Relaxed structures from a DFT study of Ga on Si's site at the Si core of the basal 30° Shockley partial in SiC (P63mc)

They can include metastable forms and reference structures, such as a clean host or a free molecule. Learned potentials proposed many of the starting structures, and made any amorphous part.

The defect in the dipole's cell (C448GaSi447, net moment 1 μB), relaxed in r2SCAN:
896
Lattice="19.1785 -20.1684 -0.681 18.2296 20.1684 0.7312 0 0 12.3107" pbc="T T T"
C 20.706 -0.312 0.019
Si 11.869 0.265 0.048
Si 17.145 0.311 0.035
Si 20.816 -2.201 0.139
C 15.395 -0.33 0.09
C 17.272 -17.957 0.187
Si 20.836 -17.333 0.192
C 20.888 -15.442 0.247
C 20.896 -5.355 0.245
Si 19.104 -4.729 0.232
C 19.05 -2.834 0.162
C 24.423 -2.818 0.194
Si 15.491 -2.219 0.196
Si 26.199 -2.15 0.209
C 15.554 -15.434 0.282
Si 19.114 -14.809 0.257
C 19.142 -12.913 0.289
C 24.502 -12.927 0.313
Si 15.586 -12.287 0.323
Si 20.926 -12.29 0.29
C 15.593 -10.403 0.324
C 20.932 -10.399 0.303
Si 17.37 -9.772 0.302
Si 22.714 -9.764 0.324
C 17.362 -7.879 0.285
C 22.706 -7.863 0.319
Si 15.583 -7.26 0.299
Si 20.918 -7.245 0.285
C 15.562 -5.375 0.273
Si 13.782 -4.755 0.312
Si 24.468 -4.705 0.282
C 13.742 -2.862 0.277
Si 10.25 -2.318 0.337
C 13.807 -12.902 0.363
C 10.258 -10.388 0.428
C 26.288 -10.405 0.384
Si 12.037 -9.773 0.376
C 12.033 -7.891 0.357
Si 10.253 -7.284 0.418
Si 26.284 -7.215 0.392
C 10.249 -5.413 0.422
C 26.279 -5.304 0.36
Si 28.071 -9.77 0.45
C 28.067 -7.858 0.476
Si 8.479 -4.784 0.496
Si 29.895 -4.706 0.543
C 8.486 -2.906 0.535
C 31.674 -5.354 0.594
C 29.941 -2.814 0.604
Si 4.998 -2.221 0.649
Si 8.667 0.248 0.591
C 3.22 -2.844 0.664
Si 31.754 -2.194 0.686
C 5.074 -0.327 0.747
C 31.889 -0.299 0.835
Si 3.326 0.312 0.775
Si 35.424 0.321 0.833
Si 30.151 0.344 0.869
C 3.426 2.202 0.871
Si 7.051 2.787 0.937
C 8.848 2.115 0.989
C 30.209 2.242 1.015
Si 33.743 2.846 0.955
C 7.09 4.685 0.995
Si 5.304 5.338 0.963
Si 7.112 7.859 1.04
Si 28.489 2.974 1.131
Si 10.698 5.296 1.122
Si 32.02 5.376 1.066
C 10.69 7.211 1.124
C 28.494 4.832 1.171
Si 26.711 5.424 1.243
C 26.709 7.301 1.235
Si 12.473 7.852 1.206
Si 28.489 7.907 1.174
C 12.465 9.752 1.215
Si 24.926 10.401 1.229
C 24.929 12.282 1.224
Si 12.473 12.92 1.246
C 24.996 2.256 1.322
C 12.498 4.683 1.259
C 23.181 4.755 1.327
Si 16.078 5.349 1.329
Si 21.403 5.374 1.347
C 16.053 7.246 1.284
C 21.383 7.266 1.312
Si 17.828 7.876 1.306
Si 23.153 7.899 1.287
C 17.818 9.765 1.293
C 23.149 9.778 1.267
Si 14.249 10.389 1.261
Si 19.597 10.399 1.293
C 14.254 12.289 1.281
C 19.604 12.293 1.299
Si 17.828 12.915 1.307
Si 23.158 12.909 1.27
C 17.853 14.804 1.337
C 23.174 14.792 1.3
Si 16.081 15.438 1.336
Si 21.41 15.431 1.336
C 14.341 2.189 1.425
C 19.705 2.215 1.434
Si 12.524 2.786 1.355
Si 17.918 2.837 1.431
Si 23.222 2.867 1.378
C 17.866 4.726 1.361
C 16.133 17.333 1.396
Si 17.923 17.964 1.414
C 23.335 -0.299 1.548
Si 19.805 0.32 1.542
Si 25.064 0.357 1.455
C 18.005 19.859 1.492
C 18.058 -0.322 1.579
Si 14.452 0.298 1.603
C 19.933 -17.959 1.717
Si 18.169 -17.328 1.735
C 16.393 -2.846 1.734
C 21.726 -2.825 1.701
Si 18.149 -2.211 1.69
Si 23.497 -2.186 1.696
C 12.663 -0.351 1.696
C 18.217 -15.439 1.79
Si 16.448 -14.804 1.82
Si 21.793 -14.815 1.795
C 21.819 -12.917 1.827
Si 18.253 -12.29 1.833
Si 23.607 -12.295 1.85
C 18.26 -10.402 1.839
Si 20.039 -9.768 1.838
C 14.695 -7.88 1.847
C 20.03 -7.873 1.826
Si 18.248 -7.253 1.818
C 18.225 -5.365 1.782
C 23.579 -5.341 1.824
Si 16.441 -4.739 1.794
Si 21.78 -4.72 1.779
C 27.196 -2.732 1.825
Si 12.828 -2.234 1.809
C 16.472 -12.912 1.853
Si 12.926 -12.272 1.913
C 12.929 -10.396 1.906
C 23.61 -10.398 1.869
Si 14.703 -9.77 1.866
Si 25.394 -9.762 1.914
C 25.387 -7.851 1.921
Si 12.914 -7.265 1.884
Si 23.596 -7.234 1.863
C 12.894 -5.379 1.868
Si 11.114 -4.758 1.944
Si 27.186 -4.662 1.907
Si 9.364 -9.773 1.975
C 9.362 -7.897 1.962
Si 7.589 -7.275 2.022
Si 28.964 -7.228 2.033
C 7.598 -5.4 2.045
C 28.972 -5.323 2.05
C 11.067 -2.831 1.951
Si 5.838 -4.75 2.105
Si 7.665 -2.259 2.117
Si 29.035 -2.17 2.127
Si 32.581 -4.724 2.156
C 5.876 -2.856 2.162
C 32.633 -2.827 2.223
Si 2.348 -2.209 2.214
C 7.827 -0.367 2.195
Si 34.433 -2.201 2.262
C 2.421 -0.314 2.291
Si 0.669 0.319 2.313
Si 6.026 0.287 2.276
C 29.229 -0.284 2.401
C 34.524 -0.306 2.361
Si 32.767 0.33 2.392
C 6.126 2.175 2.443
Si 4.345 2.82 2.428
Si 27.598 0.551 2.475
C 32.848 2.22 2.49
C 4.395 4.713 2.486
Si 9.781 2.727 2.62
Si 31.096 2.863 2.555
C 9.792 4.645 2.625
C 31.128 4.752 2.611
Si 8.001 5.309 2.559
C 8.008 7.221 2.584
C 27.61 2.366 2.701
Si 29.373 5.424 2.695
C 29.379 7.3 2.705
Si 9.793 7.848 2.652
C 9.787 9.754 2.679
Si 11.57 10.391 2.745
Si 25.839 2.924 2.831
C 25.826 4.794 2.803
Si 13.396 5.329 2.8
Si 24.052 5.4 2.849
C 13.376 7.23 2.761
C 24.043 7.284 2.823
Si 15.155 7.865 2.811
Si 20.493 7.885 2.848
Si 25.818 7.906 2.779
C 15.144 9.759 2.807
C 20.486 9.771 2.831
C 25.815 9.779 2.76
Si 16.926 10.394 2.829
Si 22.262 10.404 2.811
C 11.569 12.299 2.771
C 16.932 12.291 2.842
C 22.268 12.291 2.812
Si 15.153 12.915 2.829
Si 20.495 12.915 2.839
C 11.607 2.135 2.897
C 22.354 2.23 2.938
C 15.191 4.713 2.869
C 20.527 4.736 2.898
Si 18.745 5.361 2.893
C 18.721 7.255 2.852
C 15.178 14.807 2.859
C 20.517 14.802 2.869
Si 18.749 15.436 2.886
C 18.796 17.33 2.943
C 26.036 -0.257 3.029
C 17.038 2.206 2.979
Si 15.239 2.824 2.953
Si 20.575 2.848 2.958
C 15.403 -0.334 3.134
C 20.694 -0.312 3.103
Si 17.149 0.31 3.093
Si 22.438 0.335 3.06
C 19.048 -2.835 3.243
Si 20.812 -2.2 3.219
C 17.272 -17.956 3.264
Si 20.838 -17.333 3.268
C 20.889 -15.442 3.324
Si 19.115 -14.809 3.334
C 15.563 -5.376 3.348
C 20.894 -5.355 3.325
Si 19.103 -4.73 3.311
C 13.742 -2.867 3.334
C 24.442 -2.792 3.27
Si 15.491 -2.222 3.26
Si 26.229 -2.134 3.294
Si 11.792 0.255 3.296
C 15.555 -15.433 3.358
C 13.808 -12.902 3.44
C 19.142 -12.913 3.366
C 24.5 -12.924 3.391
Si 15.587 -12.287 3.399
Si 20.926 -12.29 3.368
C 15.593 -10.403 3.399
C 20.932 -10.399 3.38
Si 17.37 -9.772 3.379
Si 22.714 -9.765 3.402
C 12.033 -7.891 3.434
C 17.362 -7.879 3.361
C 22.705 -7.865 3.398
Si 15.583 -7.261 3.377
Si 20.918 -7.246 3.364
C 26.28 -5.304 3.438
Si 13.783 -4.757 3.385
Si 24.475 -4.695 3.359
C 10.257 -10.387 3.506
C 26.288 -10.405 3.462
Si 12.037 -9.773 3.451
Si 28.071 -9.77 3.528
Si 10.253 -7.286 3.486
Si 26.284 -7.215 3.47
C 10.248 -5.415 3.492
C 28.066 -7.858 3.554
Si 8.476 -4.79 3.584
Si 29.89 -4.699 3.62
C 8.474 -2.917 3.646
Si 10.229 -2.316 3.598
C 31.67 -5.349 3.671
C 3.221 -2.844 3.735
C 29.928 -2.796 3.682
Si 5 -2.221 3.718
Si 31.744 -2.188 3.764
C 5.084 -0.327 3.791
Si 3.33 0.312 3.832
Si 8.594 0.262 3.841
C 31.846 -0.292 3.914
Si 35.425 0.322 3.909
C 3.429 2.202 3.946
Si 30.091 0.361 3.984
Si 7.037 2.803 4.022
Si 33.742 2.847 4.032
Si 5.3 5.343 4.042
C 8.813 2.138 4.085
C 30.201 2.244 4.098
C 7.083 4.695 4.074
Si 32.021 5.376 4.143
Si 7.111 7.859 4.118
C 10.218 -0.506 4.16
Si 28.474 2.934 4.231
C 28.485 4.805 4.244
Si 10.7 5.296 4.197
C 10.691 7.211 4.2
C 12.504 4.688 4.33
Si 26.711 5.418 4.323
C 26.71 7.297 4.312
Si 12.473 7.852 4.283
Si 28.488 7.91 4.251
C 12.465 9.752 4.293
C 23.15 9.778 4.344
Si 14.249 10.389 4.339
Si 24.926 10.401 4.306
C 24.929 12.283 4.3
Si 12.471 12.923 4.324
Si 23.159 12.91 4.345
C 24.994 2.261 4.4
Si 12.538 2.796 4.427
C 17.864 4.725 4.44
C 23.181 4.755 4.404
Si 16.076 5.348 4.408
Si 21.404 5.374 4.424
C 16.052 7.245 4.362
C 21.384 7.266 4.389
Si 17.828 7.876 4.384
Si 23.154 7.898 4.364
C 17.818 9.765 4.371
Si 19.597 10.399 4.371
C 14.252 12.291 4.358
C 19.604 12.292 4.377
Si 17.828 12.915 4.385
C 17.853 14.804 4.415
C 23.174 14.793 4.373
Si 16.082 15.438 4.413
Si 21.41 15.431 4.411
Si 25.096 0.37 4.528
C 14.358 2.191 4.497
C 19.703 2.215 4.513
Si 17.915 2.835 4.51
Si 23.22 2.867 4.455
C 16.134 17.333 4.473
Si 17.924 17.964 4.491
C 23.354 -0.291 4.603
Si 19.794 0.32 4.623
C 18.005 19.859 4.571
C 18.039 -0.32 4.661
Si 14.537 0.297 4.665
C 19.936 -17.96 4.794
Si 18.17 -17.329 4.811
C 16.382 -2.843 4.813
C 21.731 -2.822 4.776
Si 18.142 -2.209 4.768
Si 23.502 -2.177 4.771
C 12.848 -0.366 4.752
C 18.218 -15.439 4.867
Si 16.449 -14.804 4.898
Si 21.79 -14.811 4.874
C 16.472 -12.911 4.93
C 21.818 -12.914 4.905
Si 18.253 -12.289 4.911
Si 23.606 -12.295 4.928
C 18.26 -10.401 4.917
C 23.61 -10.398 4.948
Si 14.708 -9.776 4.944
Si 20.039 -9.768 4.916
C 14.706 -7.893 4.925
C 20.029 -7.872 4.904
Si 18.246 -7.253 4.896
Si 23.597 -7.233 4.939
C 12.928 -5.418 4.945
C 18.221 -5.364 4.861
C 23.581 -5.337 4.898
Si 16.436 -4.737 4.873
Si 21.782 -4.718 4.856
C 27.194 -2.735 4.905
Si 12.874 -2.261 4.882
Si 12.926 -12.273 4.989
C 12.929 -10.395 4.983
Si 25.394 -9.762 4.992
C 9.365 -7.889 5.041
C 25.387 -7.85 4.999
Si 12.93 -7.285 4.961
Si 11.154 -4.837 5.018
Si 27.186 -4.662 4.985
C 11.167 -3.008 5.021
Si 9.366 -9.768 5.053
Si 7.588 -7.277 5.101
Si 28.965 -7.227 5.11
C 7.59 -5.404 5.125
C 28.973 -5.321 5.127
Si 5.829 -4.755 5.183
Si 32.582 -4.723 5.232
C 5.844 -2.869 5.242
Si 7.602 -2.251 5.199
Si 29.019 -2.149 5.217
C 32.635 -2.827 5.294
Si 2.356 -2.209 5.291
Si 34.433 -2.201 5.336
C 7.615 -0.358 5.295
C 2.44 -0.313 5.367
C 34.524 -0.306 5.43
Si 0.678 0.318 5.388
Si 5.929 0.303 5.367
C 29.155 -0.26 5.497
Si 32.77 0.332 5.458
C 6.102 2.188 5.524
Si 4.334 2.831 5.508
C 32.848 2.222 5.564
Si 31.097 2.866 5.633
C 4.389 4.72 5.564
Si 8.003 5.31 5.636
Si 9.8 2.74 5.687
C 9.797 4.652 5.702
C 31.128 4.754 5.686
C 8.009 7.221 5.662
Si 9.793 7.848 5.73
C 27.59 2.374 5.779
Si 29.373 5.423 5.763
C 13.374 7.228 5.839
C 29.378 7.299 5.777
C 9.788 9.754 5.757
C 25.816 9.781 5.837
Si 11.57 10.391 5.822
C 11.569 12.299 5.848
C 10.245 -0.515 5.9
Si 25.836 2.931 5.908
C 25.822 4.799 5.882
Si 13.394 5.325 5.881
Si 24.051 5.402 5.927
C 18.722 7.255 5.929
C 24.042 7.285 5.901
Si 15.154 7.865 5.889
Si 20.494 7.885 5.926
Si 25.818 7.906 5.856
C 15.144 9.758 5.884
C 20.486 9.771 5.908
Si 16.925 10.394 5.907
Si 22.263 10.403 5.888
C 16.932 12.291 5.919
C 22.269 12.292 5.889
Si 15.153 12.915 5.907
Si 20.496 12.915 5.916
C 15.178 14.807 5.936
C 20.519 14.803 5.946
C 11.638 2.154 5.957
C 22.359 2.23 6.017
Si 15.236 2.823 6.033
Si 20.578 2.847 6.036
C 15.19 4.712 5.95
C 20.528 4.736 5.975
Si 18.746 5.361 5.97
Si 18.751 15.436 5.963
C 18.8 17.331 6.02
C 25.945 -0.285 6.067
Si 22.454 0.335 6.129
Si 27.588 0.555 6.146
C 17.035 2.206 6.062
C 15.394 -0.33 6.246
C 20.705 -0.312 6.175
Si 11.869 0.265 6.203
Si 17.144 0.311 6.191
C 17.272 -17.956 6.34
Si 20.836 -17.332 6.347
C 19.051 -2.834 6.318
C 24.43 -2.801 6.348
Si 20.816 -2.2 6.295
C 15.555 -15.433 6.435
C 20.888 -15.442 6.402
Si 19.115 -14.809 6.412
C 19.142 -12.913 6.444
Si 20.926 -12.29 6.446
C 17.362 -7.879 6.441
Si 20.918 -7.245 6.441
C 15.562 -5.375 6.428
C 20.896 -5.354 6.401
Si 19.104 -4.729 6.387
Si 24.472 -4.698 6.438
C 13.742 -2.862 6.432
Si 15.491 -2.219 6.351
Si 26.207 -2.14 6.363
C 13.807 -12.901 6.517
C 24.502 -12.927 6.469
Si 15.586 -12.287 6.478
C 15.593 -10.403 6.48
C 20.932 -10.399 6.458
C 26.288 -10.405 6.54
Si 12.037 -9.773 6.531
Si 17.37 -9.772 6.457
Si 22.714 -9.764 6.479
C 12.033 -7.891 6.512
C 22.706 -7.862 6.475
Si 15.583 -7.26 6.455
Si 26.284 -7.213 6.549
C 26.28 -5.301 6.517
Si 13.782 -4.755 6.468
Si 10.25 -2.318 6.493
C 10.257 -10.388 6.582
Si 28.071 -9.77 6.605
C 28.066 -7.857 6.631
Si 10.253 -7.284 6.573
C 10.249 -5.413 6.577
C 31.673 -5.351 6.748
Si 8.479 -4.784 6.651
Si 29.895 -4.7 6.695
C 8.486 -2.906 6.691
Si 8.667 0.248 6.747
C 3.22 -2.844 6.819
C 29.939 -2.801 6.75
Si 4.998 -2.221 6.804
Si 31.755 -2.192 6.837
C 5.074 -0.327 6.903
Si 3.326 0.312 6.93
C 31.883 -0.296 6.979
Si 35.425 0.322 6.982
C 3.426 2.202 7.027
Si 30.146 0.347 7.051
C 8.848 2.114 7.144
Si 7.051 2.787 7.092
Si 33.742 2.847 7.108
Si 5.304 5.338 7.118
C 30.204 2.245 7.172
C 7.09 4.684 7.151
Si 32.02 5.377 7.22
Si 7.112 7.859 7.195
Si 28.482 2.974 7.299
C 28.492 4.83 7.318
Si 10.698 5.296 7.277
C 10.69 7.211 7.279
Si 28.489 7.908 7.327
C 12.498 4.683 7.415
Si 26.711 5.422 7.4
C 16.053 7.246 7.44
C 26.709 7.299 7.389
Si 12.473 7.852 7.361
Si 23.154 7.897 7.442
C 12.465 9.753 7.371
C 17.818 9.765 7.448
C 23.15 9.777 7.422
Si 14.249 10.389 7.416
Si 19.597 10.399 7.448
Si 24.926 10.4 7.384
C 14.253 12.29 7.436
C 24.929 12.281 7.379
Si 12.472 12.922 7.401
Si 23.159 12.909 7.425
C 25 2.253 7.482
Si 12.524 2.786 7.511
Si 23.224 2.865 7.536
C 17.866 4.726 7.517
C 23.183 4.753 7.483
Si 16.078 5.349 7.485
Si 21.405 5.373 7.502
C 21.384 7.265 7.467
Si 17.828 7.876 7.461
C 19.604 12.293 7.455
Si 17.828 12.915 7.462
C 17.853 14.805 7.492
C 23.174 14.792 7.455
Si 16.082 15.438 7.49
Si 21.41 15.431 7.491
C 16.133 17.334 7.548
Si 25.075 0.354 7.615
C 14.341 2.19 7.58
C 19.706 2.216 7.59
Si 17.918 2.837 7.587
Si 17.924 17.964 7.567
C 18.005 19.859 7.643
C 18.058 -0.322 7.735
C 23.344 -0.298 7.696
Si 19.805 0.32 7.698
Si 18.149 -2.21 7.845
Si 14.452 0.298 7.758
C 19.932 -17.959 7.872
Si 18.168 -17.329 7.889
C 18.216 -15.439 7.945
C 18.225 -5.365 7.938
Si 16.441 -4.739 7.95
Si 21.781 -4.719 7.934
C 16.393 -2.846 7.89
C 21.729 -2.823 7.856
Si 23.501 -2.183 7.854
C 12.663 -0.351 7.851
Si 16.448 -14.805 7.975
Si 21.793 -14.815 7.951
C 16.472 -12.912 8.008
C 21.819 -12.917 7.983
Si 18.253 -12.29 7.988
Si 23.607 -12.295 8.005
C 18.26 -10.402 7.995
C 23.61 -10.398 8.024
Si 14.704 -9.77 8.022
Si 20.039 -9.768 7.994
C 14.695 -7.879 8.003
C 20.03 -7.872 7.981
Si 12.914 -7.265 8.039
Si 18.248 -7.253 7.973
Si 23.597 -7.232 8.018
C 12.894 -5.379 8.023
C 23.581 -5.336 7.979
C 27.207 -2.721 7.978
Si 12.828 -2.234 7.964
Si 12.926 -12.271 8.067
C 12.929 -10.395 8.061
Si 9.365 -9.773 8.13
Si 25.394 -9.761 8.069
C 9.362 -7.897 8.117
C 25.388 -7.849 8.077
Si 11.114 -4.758 8.1
Si 27.191 -4.656 8.062
C 11.067 -2.832 8.107
Si 7.589 -7.275 8.178
Si 28.965 -7.226 8.187
C 7.598 -5.4 8.2
C 28.975 -5.322 8.202
Si 5.838 -4.75 8.26
Si 32.583 -4.724 8.31
C 5.876 -2.856 8.318
Si 7.665 -2.259 8.272
Si 29.056 -2.162 8.295
C 32.637 -2.827 8.373
Si 2.348 -2.209 8.369
Si 34.435 -2.201 8.414
C 7.827 -0.367 8.35
C 2.42 -0.314 8.446
Si 6.026 0.287 8.431
C 34.532 -0.306 8.508
Si 0.668 0.319 8.467
Si 32.778 0.331 8.54
Si 27.645 0.552 8.517
C 29.286 -0.294 8.594
C 6.126 2.174 8.599
C 32.851 2.222 8.641
Si 4.345 2.819 8.583
C 4.395 4.713 8.641
Si 31.098 2.866 8.713
Si 8.001 5.309 8.714
C 8.008 7.221 8.739
Si 9.781 2.727 8.775
C 9.792 4.645 8.781
C 31.129 4.755 8.764
Si 29.375 5.428 8.845
Si 9.793 7.849 8.808
C 9.787 9.754 8.834
C 27.627 2.373 8.865
C 13.376 7.23 8.916
C 29.38 7.303 8.856
Si 25.818 7.906 8.935
C 25.815 9.779 8.915
Si 11.57 10.391 8.9
C 11.57 12.299 8.926
Si 25.855 2.917 8.992
C 15.191 4.713 9.024
C 25.829 4.791 8.959
Si 13.396 5.329 8.956
Si 18.746 5.361 9.048
Si 24.055 5.397 9.006
C 18.721 7.255 9.007
C 24.044 7.283 8.979
Si 15.155 7.865 8.966
Si 20.494 7.885 9.003
C 15.144 9.758 8.962
C 20.486 9.771 8.986
Si 16.926 10.394 8.984
Si 22.262 10.403 8.966
C 16.932 12.291 8.997
C 22.268 12.291 8.966
Si 15.153 12.914 8.984
Si 20.495 12.915 8.994
C 15.179 14.807 9.014
C 20.517 14.802 9.024
Si 18.749 15.436 9.041
C 11.607 2.135 9.053
C 17.038 2.206 9.135
C 22.357 2.23 9.095
Si 15.239 2.824 9.108
Si 20.577 2.847 9.114
C 20.527 4.736 9.053
C 18.795 17.33 9.097
C 26.062 -0.245 9.173
Si 17.149 0.31 9.248
Si 22.445 0.335 9.214
C 15.403 -0.334 9.29
C 20.698 -0.312 9.256
C 17.273 -17.957 9.419
Si 20.837 -17.333 9.423
C 19.049 -2.834 9.398
C 24.45 -2.788 9.425
Si 15.491 -2.222 9.416
Si 20.814 -2.2 9.374
Si 26.241 -2.12 9.449
C 15.555 -15.433 9.514
C 20.889 -15.443 9.479
Si 19.114 -14.809 9.489
C 19.142 -12.914 9.522
C 24.5 -12.924 9.546
Si 20.926 -12.29 9.523
C 20.932 -10.399 9.535
Si 17.37 -9.772 9.534
C 17.362 -7.879 9.517
Si 15.583 -7.26 9.532
Si 20.918 -7.246 9.519
C 15.563 -5.375 9.503
C 20.895 -5.355 9.479
Si 13.783 -4.757 9.54
Si 19.104 -4.729 9.466
Si 24.479 -4.691 9.515
C 13.742 -2.867 9.489
Si 11.792 0.255 9.452
C 13.807 -12.901 9.595
Si 15.586 -12.287 9.555
C 15.593 -10.403 9.554
C 26.288 -10.405 9.617
Si 12.038 -9.773 9.607
Si 22.714 -9.765 9.557
C 12.034 -7.891 9.589
C 22.705 -7.865 9.551
Si 10.253 -7.286 9.641
Si 26.285 -7.213 9.625
C 10.248 -5.415 9.648
C 26.283 -5.301 9.593
C 10.257 -10.387 9.661
Si 28.071 -9.77 9.683
C 28.067 -7.857 9.708
Si 8.476 -4.79 9.74
C 31.675 -5.355 9.826
Si 29.897 -4.707 9.775
C 8.474 -2.917 9.801
C 29.946 -2.818 9.834
Si 10.229 -2.316 9.753
C 3.22 -2.844 9.891
Si 5 -2.221 9.874
Si 31.756 -2.188 9.919
C 5.083 -0.327 9.946
Si 3.329 0.312 9.987
Si 8.594 0.262 9.996
C 31.893 -0.294 10.063
Si 30.144 0.348 10.134
Si 35.427 0.321 10.064
C 3.428 2.202 10.101
C 8.813 2.138 10.241
Si 7.037 2.802 10.177
Si 33.743 2.846 10.187
C 7.083 4.695 10.23
Si 5.3 5.343 10.197
C 10.218 -0.507 10.316
C 30.216 2.244 10.254
Si 32.02 5.377 10.298
Si 7.112 7.859 10.273
Si 28.488 2.949 10.384
C 28.495 4.822 10.391
Si 10.7 5.296 10.352
C 10.691 7.211 10.355
Si 12.473 7.852 10.438
Si 28.489 7.909 10.406
C 12.465 9.752 10.448
C 12.504 4.688 10.486
Si 26.715 5.42 10.478
C 16.052 7.245 10.518
C 21.384 7.266 10.544
C 26.71 7.299 10.467
Si 17.828 7.876 10.539
Si 23.153 7.899 10.519
C 17.818 9.765 10.526
C 23.15 9.778 10.499
Si 14.249 10.388 10.494
Si 19.597 10.399 10.526
Si 24.927 10.401 10.461
C 14.254 12.289 10.513
C 19.604 12.292 10.533
C 24.929 12.283 10.455
Si 12.474 12.92 10.479
Si 17.828 12.915 10.541
Si 23.159 12.91 10.501
C 23.174 14.793 10.528
C 25.001 2.26 10.559
Si 12.538 2.796 10.582
Si 23.227 2.866 10.612
C 17.864 4.725 10.595
C 23.182 4.755 10.56
Si 16.076 5.348 10.563
Si 21.405 5.373 10.579
C 17.853 14.804 10.571
Si 16.082 15.438 10.569
Si 21.41 15.432 10.566
C 16.134 17.333 10.628
Si 17.923 17.964 10.647
Si 25.109 0.366 10.688
C 14.357 2.191 10.652
C 19.703 2.215 10.668
Si 17.915 2.835 10.665
C 18.006 19.859 10.726
C 18.041 -0.32 10.815
C 23.358 -0.292 10.756
Si 14.537 0.297 10.82
Si 19.797 0.319 10.777
C 19.935 -17.96 10.95
C 21.732 -2.822 10.93
Si 18.142 -2.209 10.923
Si 23.505 -2.179 10.927
C 12.847 -0.366 10.908
Si 18.169 -17.33 10.967
C 18.217 -15.44 11.023
Si 21.79 -14.812 11.029
C 18.222 -5.364 11.016
Si 16.436 -4.737 11.028
Si 21.783 -4.719 11.01
C 16.382 -2.842 10.969
Si 12.874 -2.261 11.038
Si 16.448 -14.805 11.053
C 16.471 -12.911 11.086
C 21.818 -12.914 11.06
Si 12.926 -12.272 11.145
Si 18.252 -12.29 11.066
Si 23.606 -12.295 11.084
C 12.929 -10.395 11.139
C 18.26 -10.402 11.072
C 23.61 -10.398 11.103
Si 14.708 -9.776 11.099
Si 20.039 -9.769 11.071
Si 25.394 -9.762 11.147
C 14.706 -7.893 11.08
C 20.029 -7.873 11.059
Si 12.931 -7.285 11.117
Si 18.246 -7.253 11.051
Si 23.597 -7.234 11.093
C 12.928 -5.418 11.1
C 23.581 -5.34 11.05
Si 27.19 -4.658 11.14
C 27.205 -2.73 11.062
Si 9.366 -9.769 11.209
C 9.365 -7.889 11.196
C 25.388 -7.85 11.153
Si 11.154 -4.837 11.174
C 11.167 -3.008 11.176
Si 7.588 -7.277 11.257
Si 28.965 -7.228 11.266
C 7.59 -5.404 11.281
C 28.975 -5.325 11.282
Si 5.829 -4.756 11.338
Si 32.583 -4.725 11.388
C 5.843 -2.869 11.397
Si 7.602 -2.251 11.354
Si 2.355 -2.209 11.447
Si 29.05 -2.159 11.365
C 32.637 -2.829 11.453
Si 34.435 -2.202 11.494
C 7.615 -0.358 11.45
C 2.439 -0.313 11.523
Si 0.677 0.317 11.545
Si 5.929 0.303 11.523
C 29.287 -0.314 11.624
C 34.533 -0.307 11.591
Si 32.781 0.329 11.617
C 6.101 2.188 11.679
C 32.854 2.22 11.722
Si 4.334 2.831 11.663
C 4.389 4.72 11.719
Si 9.8 2.74 11.842
Si 31.103 2.866 11.786
C 31.129 4.754 11.843
Si 8.003 5.31 11.791
C 8.009 7.221 11.817
C 27.603 2.456 11.932
C 9.797 4.652 11.857
Si 29.374 5.425 11.919
C 29.379 7.301 11.935
Si 9.793 7.848 11.885
C 9.788 9.754 11.912
C 25.816 4.812 12.037
Si 13.394 5.325 12.037
C 13.374 7.228 11.995
Si 15.154 7.864 12.044
Si 25.818 7.907 12.011
C 15.144 9.757 12.04
C 25.816 9.781 11.992
Si 11.57 10.391 11.978
Si 22.263 10.404 12.043
C 11.57 12.298 12.003
C 22.269 12.293 12.044
C 10.244 -0.515 12.055
Ga 27.61 0.53 12.082
C 11.638 2.154 12.112
Si 25.846 2.942 12.062
C 15.19 4.712 12.105
C 20.528 4.736 12.13
Si 18.746 5.361 12.125
Si 24.049 5.407 12.082
C 18.722 7.255 12.084
C 24.04 7.29 12.056
Si 20.494 7.885 12.081
C 20.486 9.771 12.064
Si 16.926 10.393 12.062
C 16.932 12.29 12.075
Si 15.153 12.914 12.062
Si 20.496 12.916 12.072
C 15.18 14.806 12.092
C 20.518 14.803 12.102
Si 18.75 15.436 12.119
C 17.035 2.206 12.217
C 22.359 2.229 12.171
Si 15.236 2.823 12.188
Si 20.578 2.847 12.191
C 18.799 17.331 12.176
C 25.892 -0.326 12.26
Si 22.455 0.334 12.283
